Relaxed surfaces of Sr2Zr7O16 (R-3)

Miller indices refer to the conventional cell with roughly a = 6.4 Å, c = 26.8 Å. A slab's termination, or an adsorbate's site, needn't be the most stable one. Unless it was free, the lattice is the bulk crystal's, which may come from another functional.

A (11-23) slab (64 O, 8 Sr and 28 Zr atoms), relaxed in r2SCAN:
100
Lattice="9.6814 0 0 2.1267 10.9094 0 0 0 26.4354" pbc="T T F"
O 3.393 1.283 7.703
O 6.406 2.485 7.709
O 7.883 9.875 7.74
O 2.434 10.873 7.653
O 4.961 8.614 7.797
O 4.013 4.722 8.242
O 1.743 6.845 8.189
O 1.078 3.898 8.26
Zr 4.149 10.597 8.444
Zr 5.404 0.851 8.452
Sr 8.93 2.063 8.544
Sr 10.389 9.299 8.554
Zr 3.69 7.052 8.685
Zr 2.831 3.03 8.756
Zr 5.951 4.174 8.82
Zr 9.782 5.664 8.822
Zr 6.814 8.473 8.78
O 8.038 4.481 8.938
O 8.647 7.42 8.898
O 5.742 6.482 9.172
O 3.18 8.948 9.55
O 7.068 0.513 9.639
O 1.646 1.435 9.575
O 4.801 2.496 9.708
O 6.133 10.381 9.669
O 10.115 5.622 10.749
O 3.442 6.66 10.678
O 2.737 3.537 10.823
O 5.941 4.489 10.837
O 6.694 8.185 10.824
O 9.138 1.697 11.194
O 10.671 9.526 11.209
Zr 5.549 6.496 11.412
Zr 1.444 1.721 11.599
Zr 2.838 8.741 11.618
O 3.854 10.526 11.628
Zr 7.515 0.415 11.663
Sr 8.264 4.04 11.714
Sr 8.978 7.724 11.739
Zr 4.718 3.063 11.813
Zr 5.962 9.969 11.78
Zr 2.108 5.26 12.03
O 3.566 1.283 12.206
O 6.525 2.21 12.196
O 7.996 10.128 12.193
O 0.939 3.6 12.535
O 4.812 8.205 12.497
O 4.141 5.055 12.628
O 1.702 7.216 12.554
O 7.087 6.164 12.676
O 8.022 0.327 13.759
O 1.287 1.436 13.807
O 4.489 2.892 13.901
O 2.743 9.195 13.938
O 5.852 10.184 13.882
O 8.584 4.281 14.24
O 1.862 5.208 14.229
O 9.24 7.273 14.243
Zr 3.32 1.231 14.405
Zr 0.71 3.428 14.622
Sr 6.846 2.452 14.721
Zr 1.593 7.432 14.655
Sr 8.258 9.677 14.697
Zr 3.984 4.77 14.836
Zr 7.595 6.076 14.772
O 3.7 6.875 14.807
Zr 4.717 8.66 14.817
Zr 11.687 10.905 15.023
O 5.971 4.794 15.241
O 6.565 7.875 15.226
O 9.168 2.002 15.599
O 2.691 2.954 15.613
O 10.542 9.215 15.612
O 4.994 0.869 15.687
O 4.113 10.74 15.758
O 10.308 3.995 16.727
O 8.041 5.979 16.796
O 1.422 7.019 16.766
O 3.782 5.057 16.861
O 4.374 8.453 16.886
O 9.367 0.009 17.263
O 7.071 2.01 17.498
O 8.589 9.98 17.538
Zr 5.327 0.828 17.614
Zr 9.158 2.317 17.615
Zr 2.597 3.461 17.679
Zr 10.422 8.927 17.656
Zr 3.865 10.348 17.751
Sr 6.179 4.428 17.891
Sr 6.847 8.101 17.881
Zr 9.705 5.64 17.983
Zr 3.406 6.804 17.991
O 1.415 1.77 18.193
O 4.35 2.593 18.175
O 5.811 10.555 18.247
O 2.593 8.787 18.638
O 8.703 4.006 18.726
O 2.035 5.208 18.732
O 9.353 7.525 18.696
O 5.12 6.527 18.783
